Relaxed surfaces of Mg3MoO6 (R3)

Miller indices refer to the conventional cell with roughly a = 5.2 Å, c = 14.0 Å. A slab's termination, or an adsorbate's site, needn't be the most stable one. Unless it was free, the lattice is the bulk crystal's, which may come from another functional.

A (11-20) slab with H2O added as an adsorbate (2 H, 18 Mg, 6 Mo and 37 O atoms), relaxed in r2SCAN with the first 20 atoms held:
63
Lattice="-4.8028 7.4661 0 -6.1366 -7.4661 0 0 0 21.7165" pbc="T T F"
O -10.106 0.759 5.905
O -4.635 0.758 5.906
O -7.919 -1.822 6.088
O -2.449 -1.823 6.088
O -6.426 -4.204 6.33
O -5.763 3.259 6.328
Mg -8.488 -3.527 6.793
Mg -3.017 -3.528 6.794
Mg -8.356 -0.12 6.816
Mg -2.885 -0.121 6.815
Mo -6.419 -5.879 6.964
Mg -6.194 -2.085 6.976
Mo -5.751 1.586 6.964
Mg -5.526 5.383 6.977
O -7.707 1.848 7.175
O -2.238 1.85 7.173
O -6.296 -0.183 7.691
O -0.826 -0.182 7.691
O -4.537 -2.851 7.964
O -3.871 4.615 7.963
O -5.558 -5.564 8.574
O -7.424 -2.944 8.642
O -4.983 1.956 8.588
O -6.743 4.587 8.597
O -8.959 -0.421 8.849
O -3.486 -0.414 8.791
Mg -8.376 1.64 9.156
Mo -3.427 -2.163 9.421
Mg -4.797 7.44 9.411
Mo -8.901 -2.254 9.518
Mg -5.515 -0.012 9.508
Mg -3.143 1.592 9.515
Mg -5.746 -3.772 9.566
Mg -5.2 3.792 9.683
O -3.772 -4.071 10.126
O -5.22 -1.847 10.237
O -1.386 1.124 10.337
O -3.26 3.47 10.297
O -4.59 5.714 10.273
O -7.008 1.024 10.463
O -8.023 -1.786 11.038
O -2.625 -1.864 11.054
O -4.51 0.837 11.095
O -6.268 -4.201 11.473
O -5.782 3.35 11.622
Mg -3.106 -3.682 11.941
Mg -6.175 -2.232 11.921
Mo -6.954 -5.909 12.025
Mo -6.25 1.291 12.098
Mg -5.475 5.65 12.061
O -10.099 0.798 12.216
Mg -3.505 -0.319 12.411
Mg -3.725 3.35 12.399
Mg -8.904 -0.789 12.568
O -1.574 -0.113 12.694
O -6.7 -0.37 12.765
O -4.327 -2.212 12.976
O -7.494 2.155 13.014
O -1.994 2.424 13.037
O -3.87 5.186 13.035
O -4.626 1.402 13.437
H -4.475 -2.356 13.916
H -4.881 1.484 14.362

A (11-20) slab with H2O added as an adsorbate (2 H, 18 Mg, 6 Mo and 37 O atoms), relaxed in r2SCAN with the first 20 atoms held:
63
Lattice="-4.8028 7.4661 0 -6.1366 -7.4661 0 0 0 21.7165" pbc="T T F"
O -7.2 2.206 5.905
O -1.729 2.206 5.905
O -4.175 -2.33 6.215
O -3.509 5.136 6.215
O -6.679 -0.334 6.371
O -1.209 -0.334 6.371
Mg -8.687 -0.709 6.593
Mg -3.217 -0.708 6.594
Mo -6.822 -6.116 7.043
Mo -6.156 1.35 7.042
Mg -3.127 -3.711 7.078
Mg -5.877 -2.187 7.112
Mg -2.461 3.754 7.078
Mg -5.21 5.28 7.112
O -9.846 0.869 7.2
O -4.377 0.869 7.199
O -6.521 -4.234 7.76
O -5.854 3.232 7.76
O -7.956 -1.852 8.166
O -2.486 -1.853 8.166
O -6.835 0.937 8.726
O -1.38 0.939 8.704
O -5.164 -1.843 8.928
O -3.139 3.414 8.943
O -4.493 5.616 8.938
O -3.746 -4.037 8.983
Mg -5.737 -3.727 9.546
Mg -5.089 3.748 9.518
Mo -8.796 -2.239 9.725
Mo -3.347 -2.224 9.732
Mg -4.771 7.362 9.693
Mg -5.516 -0.159 9.813
Mg -2.855 1.66 9.831
Mg -8.279 1.647 9.915
O -8.864 -0.437 10.335
O -3.469 -0.393 10.311
O -5.489 -5.589 10.464
O -7.365 -3.005 10.541
O -4.883 1.947 10.518
O -6.664 4.599 10.637
O -4.463 -2.846 11.226
O -3.771 4.596 11.286
O -0.773 -0.254 11.522
O -6.146 -0.176 11.713
O -2.104 1.847 11.744
O -7.612 1.832 11.857
Mo -6.247 -5.95 12.081
Mo -5.618 1.655 12.146
Mg -2.772 -0.006 12.194
Mg -5.426 5.267 12.155
Mg -8.313 -3.594 12.336
Mg -8.147 -0.253 12.317
Mg -3.107 -3.647 12.523
Mg -5.833 -2.248 12.701
O -6.441 -4.417 12.937
O -5.87 3.273 12.925
O -7.715 -1.939 13.118
O -9.878 0.7 13.093
O -2.275 -1.647 13.152
O -4.359 0.972 13.164
O -4.362 -2.942 13.932
H -2.788 -1.871 13.943
H -4.729 -3.437 14.667

A (11-20) slab with H2O added as an adsorbate (2 H, 18 Mg, 6 Mo and 37 O atoms), relaxed in r2SCAN with the first 20 atoms held:
63
Lattice="-4.8028 7.4661 0 -6.1366 -7.4661 0 0 0 21.7165" pbc="T T F"
O -10.106 0.759 5.905
O -4.635 0.758 5.906
O -7.919 -1.822 6.088
O -2.449 -1.823 6.088
O -6.426 -4.204 6.33
O -5.763 3.259 6.328
Mg -8.488 -3.527 6.793
Mg -3.017 -3.528 6.794
Mg -8.356 -0.12 6.816
Mg -2.885 -0.121 6.815
Mo -6.419 -5.879 6.964
Mg -6.194 -2.085 6.976
Mo -5.751 1.586 6.964
Mg -5.526 5.383 6.977
O -7.707 1.848 7.175
O -2.238 1.85 7.173
O -6.296 -0.183 7.691
O -0.826 -0.182 7.691
O -4.537 -2.851 7.964
O -3.871 4.615 7.963
O -5.562 -5.554 8.554
O -7.414 -2.895 8.611
O -4.9 1.912 8.563
O -6.758 4.535 8.636
O -8.951 -0.389 8.875
O -3.471 -0.404 8.863
Mg -8.317 1.659 9.181
Mg -2.872 1.66 9.156
Mg -5.449 -0.07 9.409
Mg -4.813 7.386 9.413
Mo -8.882 -2.225 9.518
Mo -3.421 -2.232 9.548
Mg -5.787 -3.719 9.561
Mg -5.129 3.729 9.613
O -3.839 -4.086 10.21
O -3.149 3.407 10.172
O -5.229 -1.807 10.263
O -1.344 1.11 10.328
O -4.578 5.654 10.286
O -6.772 1.087 10.383
O -8.103 -1.844 11.086
O -2.602 -1.826 11.083
O -6.303 -4.171 11.457
O -5.452 3.187 11.57
Mg -6.231 -2.082 12.034
Mo -7.033 -5.931 12.062
Mo -6.276 1.422 12.132
Mg -5.588 5.403 12.058
Mg -4.359 -4.25 12.245
Mg -3.526 3.549 12.203
O -5.227 -6.344 12.4
O -4.626 0.771 12.48
Mg -9.014 -0.662 12.659
O -7.057 -0.185 12.727
O -1.478 -0.099 12.675
Mg -3.403 -0.991 12.838
O -4.618 -2.46 13.002
O -2.071 2.452 13.003
O -7.42 2.416 13.098
O -3.922 5.253 13.055
H -7.006 4.034 13.815
O -6.687 4.967 13.843
H -5.843 4.988 14.326

A (11-20) slab with H2O added as an adsorbate (2 H, 18 Mg, 6 Mo and 37 O atoms), relaxed in r2SCAN with the first 20 atoms held:
63
Lattice="-4.8028 7.4661 0 -6.1366 -7.4661 0 0 0 21.7165" pbc="T T F"
O -10.106 0.759 5.905
O -4.635 0.758 5.906
O -7.919 -1.822 6.088
O -2.449 -1.823 6.088
O -6.426 -4.204 6.33
O -5.763 3.259 6.328
Mg -8.488 -3.527 6.793
Mg -3.017 -3.528 6.794
Mg -8.356 -0.12 6.816
Mg -2.885 -0.121 6.815
Mo -6.419 -5.879 6.964
Mg -6.194 -2.085 6.976
Mo -5.751 1.586 6.964
Mg -5.526 5.383 6.977
O -7.707 1.848 7.175
O -2.238 1.85 7.173
O -6.296 -0.183 7.691
O -0.826 -0.182 7.691
O -4.537 -2.851 7.964
O -3.871 4.615 7.963
O -5.565 -5.552 8.563
O -7.422 -2.91 8.636
O -4.894 1.913 8.558
O -6.752 4.553 8.609
O -8.941 -0.401 8.872
O -3.478 -0.391 8.856
Mg -8.338 1.667 9.163
Mg -2.863 1.666 9.159
Mg -5.459 -0.071 9.401
Mg -4.789 7.396 9.409
Mo -3.412 -2.225 9.52
Mg -5.789 -3.725 9.596
Mo -8.879 -2.223 9.562
Mg -5.113 3.752 9.555
O -3.822 -4.061 10.193
O -3.164 3.393 10.203
O -5.231 -1.799 10.266
O -6.808 1.096 10.334
O -4.564 5.663 10.271
O -1.335 1.101 10.352
O -8.082 -1.824 11.111
O -2.597 -1.813 11.06
O -6.2 -4.211 11.544
O -5.596 3.267 11.484
Mg -6.204 -2.088 12.035
Mg -5.564 5.361 12.017
Mo -6.985 -6.018 12.092
Mo -6.324 1.479 12.065
Mg -4.257 -4.069 12.235
Mg -3.648 3.254 12.223
O -10.052 0.924 12.373
O -4.529 1.053 12.38
Mg -3.5 -0.726 12.649
O -6.883 -0.182 12.671
O -1.506 -0.197 12.709
Mg -8.922 -0.733 12.814
O -4.536 -2.296 12.988
O -7.504 2.376 13.014
O -1.998 2.385 13.045
O -3.931 5.035 13.007
H -9.593 -1.933 14.306
O -9.072 -1.146 14.794
H -8.385 -1.497 15.361

A (11-20) slab with H2O added as an adsorbate (2 H, 18 Mg, 6 Mo and 37 O atoms), relaxed in r2SCAN with the first 20 atoms held:
63
Lattice="-4.8028 7.4661 0 -6.1366 -7.4661 0 0 0 21.7165" pbc="T T F"
O -7.2 2.206 5.905
O -1.729 2.206 5.905
O -4.175 -2.33 6.215
O -3.509 5.136 6.215
O -6.679 -0.334 6.371
O -1.209 -0.334 6.371
Mg -8.687 -0.709 6.593
Mg -3.217 -0.708 6.594
Mo -6.822 -6.116 7.043
Mo -6.156 1.35 7.042
Mg -3.127 -3.711 7.078
Mg -5.877 -2.187 7.112
Mg -2.461 3.754 7.078
Mg -5.21 5.28 7.112
O -9.846 0.869 7.2
O -4.377 0.869 7.199
O -6.521 -4.234 7.76
O -5.854 3.232 7.76
O -7.956 -1.852 8.166
O -2.486 -1.853 8.166
O -6.864 0.945 8.707
O -1.396 0.941 8.693
O -5.152 -1.84 8.948
O -3.12 3.436 8.941
O -4.496 5.654 8.948
O -3.772 -4.046 8.991
Mg -5.079 3.742 9.518
Mg -5.743 -3.824 9.571
Mo -8.811 -2.214 9.714
Mo -3.364 -2.178 9.721
Mg -5.472 -0.088 9.723
Mg -4.808 7.412 9.792
Mg -8.364 1.619 9.893
Mg -2.8 1.698 9.877
O -8.868 -0.436 10.335
O -3.42 -0.423 10.353
O -4.849 1.889 10.468
O -5.559 -5.644 10.574
O -7.323 -2.916 10.566
O -6.678 4.546 10.625
O -3.786 4.555 11.236
O -4.442 -2.855 11.277
O -0.739 -0.295 11.579
O -6.178 -0.216 11.58
O -2.099 1.946 11.709
O -7.57 1.806 11.818
Mo -5.589 1.582 12.095
Mg -5.413 5.276 12.076
Mg -6.104 -2.18 12.189
Mo -6.292 -5.905 12.325
Mg -8.38 -3.599 12.337
Mg -8.204 -0.199 12.307
Mg -7.744 3.766 12.252
Mg -2.601 0.06 12.454
O -6.235 -4.208 12.844
O -5.775 3.214 12.855
O -7.817 -1.903 13.072
O -2.415 -1.911 13.159
O -9.75 0.806 13.162
O -4.419 0.844 13.163
O -1.383 0.897 13.875
H -2.357 -1.9 14.118
H -0.848 0.468 14.547

A (11-20) slab (18 Mg, 6 Mo and 36 O atoms), relaxed in r2SCAN with the first 20 atoms held:
60
Lattice="-4.8028 7.4661 0 -6.1366 -7.4661 0 0 0 21.7165" pbc="T T F"
O -7.2 2.206 5.905
O -1.729 2.206 5.905
O -4.175 -2.33 6.215
O -3.509 5.136 6.215
O -6.679 -0.334 6.371
O -1.209 -0.334 6.371
Mg -8.687 -0.709 6.593
Mg -3.217 -0.708 6.594
Mo -6.822 -6.116 7.043
Mo -6.156 1.35 7.042
Mg -3.127 -3.711 7.078
Mg -5.877 -2.187 7.112
Mg -2.461 3.754 7.078
Mg -5.21 5.28 7.112
O -9.846 0.869 7.2
O -4.377 0.869 7.199
O -6.521 -4.234 7.76
O -5.854 3.232 7.76
O -7.956 -1.852 8.166
O -2.486 -1.853 8.166
O -6.846 0.944 8.712
O -1.377 0.944 8.712
O -5.147 -1.848 8.935
O -4.482 5.617 8.935
O -3.76 -4.051 8.974
O -3.094 3.414 8.972
Mg -5.723 -3.745 9.521
Mg -5.056 3.72 9.523
Mo -8.798 -2.224 9.732
Mo -3.327 -2.224 9.734
Mg -5.441 -0.1 9.718
Mg -4.776 7.365 9.717
Mg -8.275 1.655 9.917
Mg -2.807 1.655 9.918
O -8.886 -0.425 10.329
O -3.415 -0.423 10.33
O -5.495 -5.582 10.476
O -4.83 1.884 10.48
O -7.322 -2.954 10.575
O -6.655 4.511 10.576
O -4.447 -2.867 11.262
O -3.781 4.596 11.262
O -6.215 -0.211 11.543
O -0.744 -0.21 11.543
O -7.585 1.846 11.886
O -2.113 1.848 11.887
Mo -6.257 -5.884 12.108
Mo -5.592 1.58 12.111
Mg -6.102 -2.155 12.194
Mg -5.432 5.315 12.192
Mg -8.22 -0.169 12.33
Mg -2.749 -0.167 12.33
Mg -8.389 -3.585 12.399
Mg -7.72 3.883 12.401
O -6.353 -4.265 12.849
O -5.695 3.196 12.859
O -7.815 -1.875 13.072
O -2.343 -1.873 13.072
O -9.903 0.792 13.15
O -4.432 0.792 13.152
